Relaxed structures from a DFT study of F2 adsorbed on bare Ti(0001)

They can include metastable forms and reference structures, such as a clean host or a free molecule. Learned potentials proposed many of the starting structures, and made any amorphous part.

A slab (F2Ti64, net moment 3.4 μB), relaxed in r2SCAN+rVV10 with the first 32 atoms held:
66
Lattice="11.7103 0 0 -5.8552 10.1414 0 0 0 24" pbc="T T F"
Ti 0 1.69 5
Ti 2.928 1.69 5
Ti 5.855 1.69 5
Ti 8.783 1.69 5
Ti -1.464 4.226 5
Ti 1.464 4.226 5
Ti 4.391 4.226 5
Ti 7.319 4.226 5
Ti -2.928 6.761 5
Ti 0 6.761 5
Ti 2.928 6.761 5
Ti 5.855 6.761 5
Ti -4.391 9.296 5
Ti -1.464 9.296 5
Ti 1.464 9.296 5
Ti 4.391 9.296 5
Ti 1.464 0.845 7.313
Ti 4.391 0.845 7.313
Ti 7.319 0.845 7.313
Ti 10.246 0.845 7.313
Ti 0 3.381 7.313
Ti 2.928 3.381 7.313
Ti 5.855 3.381 7.313
Ti 8.783 3.381 7.313
Ti -1.464 5.916 7.313
Ti 1.464 5.916 7.313
Ti 4.391 5.916 7.313
Ti 7.319 5.916 7.313
Ti -2.928 8.451 7.313
Ti 0 8.451 7.313
Ti 2.928 8.451 7.313
Ti 5.855 8.451 7.313
Ti 0.002 1.661 9.749
Ti 1.489 4.235 9.748
Ti 5.854 6.759 9.716
Ti 1.482 9.283 9.725
Ti 2.922 1.69 9.817
Ti 5.83 1.694 9.78
Ti 8.812 1.714 9.755
Ti -1.494 4.241 9.782
Ti 4.412 4.201 9.777
Ti 7.3 4.197 9.784
Ti -0.009 6.719 9.755
Ti -2.915 6.784 9.784
Ti 2.904 6.778 9.761
Ti -4.363 9.286 9.777
Ti -1.482 9.312 9.779
Ti 4.363 9.305 9.761
Ti 7.348 0.823 11.896
Ti 0.016 3.369 11.912
Ti 4.388 5.943 11.902
Ti 7.311 5.916 11.933
Ti 0.032 8.433 11.895
Ti 5.827 8.435 11.902
Ti 1.427 0.819 11.981
Ti 4.408 0.832 12.014
Ti 10.245 0.85 11.967
Ti 2.929 3.421 11.981
Ti 5.846 3.357 12.029
Ti 8.762 3.378 11.987
Ti -1.474 5.931 11.989
Ti 1.456 5.911 11.967
Ti -2.914 8.465 12.027
Ti 2.919 8.454 11.975
F 2.895 0.053 13.221
F 4.328 2.532 13.223

A slab (F2Ti64, net moment 2.8 μB), relaxed in r2SCAN+rVV10 with the first 32 atoms held:
66
Lattice="11.7103 0 0 -5.8552 10.1414 0 0 0 24" pbc="T T F"
Ti 0 1.69 5
Ti 2.928 1.69 5
Ti 5.855 1.69 5
Ti 8.783 1.69 5
Ti -1.464 4.226 5
Ti 1.464 4.226 5
Ti 4.391 4.226 5
Ti 7.319 4.226 5
Ti -2.928 6.761 5
Ti 0 6.761 5
Ti 2.928 6.761 5
Ti 5.855 6.761 5
Ti -4.391 9.296 5
Ti -1.464 9.296 5
Ti 1.464 9.296 5
Ti 4.391 9.296 5
Ti 1.464 0.845 7.313
Ti 4.391 0.845 7.313
Ti 7.319 0.845 7.313
Ti 10.246 0.845 7.313
Ti 0 3.381 7.313
Ti 2.928 3.381 7.313
Ti 5.855 3.381 7.313
Ti 8.783 3.381 7.313
Ti -1.464 5.916 7.313
Ti 1.464 5.916 7.313
Ti 4.391 5.916 7.313
Ti 7.319 5.916 7.313
Ti -2.928 8.451 7.313
Ti 0 8.451 7.313
Ti 2.928 8.451 7.313
Ti 5.855 8.451 7.313
Ti 0.006 1.671 9.747
Ti 8.827 1.718 9.739
Ti 2.901 6.784 9.732
Ti 5.907 6.775 9.739
Ti -4.397 9.301 9.747
Ti 1.474 9.255 9.732
Ti 2.933 1.69 9.811
Ti 5.828 1.716 9.784
Ti -1.483 4.224 9.782
Ti 1.493 4.222 9.781
Ti 4.402 4.18 9.782
Ti 7.284 4.201 9.777
Ti -2.932 6.738 9.783
Ti -0.008 6.75 9.761
Ti -1.449 9.316 9.78
Ti 4.369 9.279 9.792
Ti 7.358 0.8 11.838
Ti 4.375 5.967 11.836
Ti 1.431 0.821 11.946
Ti -0.007 3.36 11.941
Ti -2.944 8.45 11.943
Ti 4.397 0.848 12.023
Ti 10.248 0.855 11.964
Ti 2.935 3.381 12.024
Ti 8.728 3.387 12.023
Ti -1.434 5.929 11.953
Ti 1.468 5.913 11.959
Ti 7.305 5.862 12.024
Ti 2.917 8.443 11.991
Ti 5.868 8.444 11.96
Ti 0.002 8.45 11.957
Ti 5.866 3.388 12.076
F 4.379 2.523 13.258
F 7.32 4.224 13.338

A slab (F2Ti64, net moment 12 μB), relaxed in rev-vdW-DF2 with the first 32 atoms held:
66
Lattice="11.6682 0 0 -5.8341 10.1049 0 0 0 23.9136" pbc="T T F"
Ti 0 1.684 4.982
Ti 2.917 1.684 4.982
Ti 5.834 1.684 4.982
Ti 8.751 1.684 4.982
Ti -1.459 4.211 4.982
Ti 1.459 4.211 4.982
Ti 4.375 4.211 4.982
Ti 7.293 4.211 4.982
Ti -2.917 6.737 4.982
Ti 0 6.737 4.982
Ti 2.917 6.737 4.982
Ti 5.834 6.737 4.982
Ti -4.375 9.262 4.982
Ti -1.459 9.262 4.982
Ti 1.459 9.262 4.982
Ti 4.375 9.262 4.982
Ti 1.459 0.842 7.287
Ti 4.375 0.842 7.287
Ti 7.293 0.842 7.287
Ti 10.209 0.842 7.287
Ti 0 3.369 7.287
Ti 2.918 3.369 7.287
Ti 5.834 3.369 7.287
Ti 8.751 3.369 7.287
Ti -1.459 5.895 7.287
Ti 1.459 5.895 7.287
Ti 4.375 5.895 7.287
Ti 7.293 5.895 7.287
Ti -2.917 8.421 7.287
Ti 0 8.421 7.287
Ti 2.918 8.421 7.287
Ti 5.834 8.421 7.287
Ti 5.832 6.738 9.633
Ti -0.014 1.658 9.656
Ti 5.8 1.702 9.695
Ti 8.782 1.728 9.658
Ti -1.51 4.24 9.68
Ti 1.475 4.235 9.656
Ti 4.391 4.198 9.723
Ti 7.274 4.183 9.669
Ti -0.023 6.687 9.658
Ti -2.902 6.766 9.669
Ti 2.875 6.778 9.671
Ti -4.358 9.256 9.723
Ti -1.491 9.284 9.695
Ti 1.47 9.256 9.655
Ti 4.319 9.278 9.671
Ti 2.909 1.689 9.768
Ti 7.335 0.831 11.774
Ti 10.215 0.838 11.839
Ti 0.013 3.361 11.778
Ti 1.465 5.892 11.839
Ti 7.291 5.895 11.781
Ti 4.362 5.961 11.791
Ti 0.031 8.389 11.774
Ti 5.77 8.4 11.791
Ti 1.398 0.836 11.889
Ti 4.422 0.815 11.925
Ti 2.893 3.424 11.889
Ti 5.867 3.353 11.911
Ti 8.735 3.37 11.854
Ti -1.468 5.907 11.855
Ti -2.888 8.4 11.911
Ti 2.914 8.422 11.889
F 2.866 0.029 13.111
F 4.325 2.556 13.112

A slab (F2Ti64, net moment 4.1 μB), relaxed in vdW-DF2 with the first 32 atoms held:
66
Lattice="11.8977 0 0 -5.9488 10.3037 0 0 0 24.384" pbc="T T F"
Ti 0 1.717 5.08
Ti 2.975 1.717 5.08
Ti 5.949 1.717 5.08
Ti 8.924 1.717 5.08
Ti -1.487 4.294 5.08
Ti 1.487 4.294 5.08
Ti 4.461 4.294 5.08
Ti 7.436 4.294 5.08
Ti -2.975 6.869 5.08
Ti 0 6.869 5.08
Ti 2.975 6.869 5.08
Ti 5.949 6.869 5.08
Ti -4.461 9.445 5.08
Ti -1.487 9.445 5.08
Ti 1.487 9.445 5.08
Ti 4.461 9.445 5.08
Ti 1.487 0.859 7.43
Ti 4.461 0.859 7.43
Ti 7.436 0.859 7.43
Ti 10.41 0.859 7.43
Ti 0 3.435 7.43
Ti 2.975 3.435 7.43
Ti 5.949 3.435 7.43
Ti 8.924 3.435 7.43
Ti -1.487 6.011 7.43
Ti 1.487 6.011 7.43
Ti 4.461 6.011 7.43
Ti 7.436 6.011 7.43
Ti -2.975 8.586 7.43
Ti 0 8.586 7.43
Ti 2.975 8.586 7.43
Ti 5.949 8.586 7.43
Ti -0.012 1.698 9.844
Ti 8.95 1.752 9.848
Ti 1.498 4.313 9.845
Ti -0.017 6.828 9.848
Ti 5.951 6.868 9.827
Ti 1.499 9.438 9.845
Ti 5.923 1.733 9.885
Ti -1.523 4.314 9.87
Ti 4.477 4.282 9.914
Ti 7.423 4.273 9.854
Ti -2.963 6.89 9.854
Ti 2.938 6.904 9.857
Ti -4.444 9.438 9.914
Ti -1.514 9.46 9.885
Ti 4.414 9.459 9.857
Ti 2.973 1.718 9.961
Ti 7.479 0.845 12.016
Ti 0.02 3.423 12.022
Ti 7.438 6.009 12.02
Ti 4.448 6.079 12.028
Ti 0.033 8.556 12.016
Ti 5.883 8.563 12.029
Ti 1.418 0.857 12.123
Ti 10.421 0.853 12.067
Ti 5.994 3.422 12.137
Ti 8.907 3.436 12.079
Ti 2.942 3.495 12.123
Ti -1.497 6.024 12.079
Ti 1.497 6.004 12.067
Ti -2.941 8.553 12.137
Ti 2.976 8.586 12.109
Ti 4.523 0.823 12.157
F 2.919 0.022 13.357
F 4.415 2.613 13.358

A slab (F2Ti64, net moment 5.6 μB), relaxed in RPBE with the first 32 atoms held:
66
Lattice="11.8731 0 0 -5.9366 10.2824 0 0 0 24.3336" pbc="T T F"
Ti 0 1.714 5.069
Ti 2.969 1.714 5.069
Ti 5.936 1.714 5.069
Ti 8.905 1.714 5.069
Ti -1.484 4.285 5.069
Ti 1.484 4.285 5.069
Ti 4.452 4.285 5.069
Ti 7.421 4.285 5.069
Ti -2.969 6.855 5.069
Ti 0 6.855 5.069
Ti 2.969 6.855 5.069
Ti 5.936 6.855 5.069
Ti -4.452 9.425 5.069
Ti -1.484 9.425 5.069
Ti 1.484 9.425 5.069
Ti 4.452 9.425 5.069
Ti 1.484 0.857 7.415
Ti 4.452 0.857 7.415
Ti 7.421 0.857 7.415
Ti 10.388 0.857 7.415
Ti 0 3.428 7.415
Ti 2.969 3.428 7.415
Ti 5.936 3.428 7.415
Ti 8.905 3.428 7.415
Ti -1.484 5.998 7.415
Ti 1.484 5.998 7.415
Ti 4.452 5.998 7.415
Ti 7.421 5.998 7.415
Ti -2.969 8.569 7.415
Ti 0 8.569 7.415
Ti 2.969 8.569 7.415
Ti 5.936 8.569 7.415
Ti 0.001 1.683 9.832
Ti 8.941 1.74 9.849
Ti 1.511 4.299 9.832
Ti -0.005 6.81 9.849
Ti 2.942 6.881 9.842
Ti 5.941 6.853 9.815
Ti 1.508 9.412 9.822
Ti 4.417 9.435 9.842
Ti 2.966 1.715 9.936
Ti 5.903 1.722 9.873
Ti -1.513 4.301 9.87
Ti 4.474 4.265 9.89
Ti 7.409 4.253 9.86
Ti -2.947 6.88 9.86
Ti -4.425 9.416 9.89
Ti -1.508 9.45 9.873
Ti 7.444 0.84 11.994
Ti 0.029 3.41 12.005
Ti 7.418 5.999 12.021
Ti 4.441 6.052 12.005
Ti 0.026 8.557 11.994
Ti 5.884 8.552 12.005
Ti 1.433 0.844 12.1
Ti 4.484 0.839 12.148
Ti 10.41 0.85 12.056
Ti 5.956 3.407 12.127
Ti 8.888 3.428 12.08
Ti 2.954 3.478 12.1
Ti -1.493 6.012 12.08
Ti 1.501 5.983 12.056
Ti -2.941 8.561 12.127
Ti 2.968 8.569 12.074
F 2.912 0.028 13.362
F 4.4 2.605 13.362
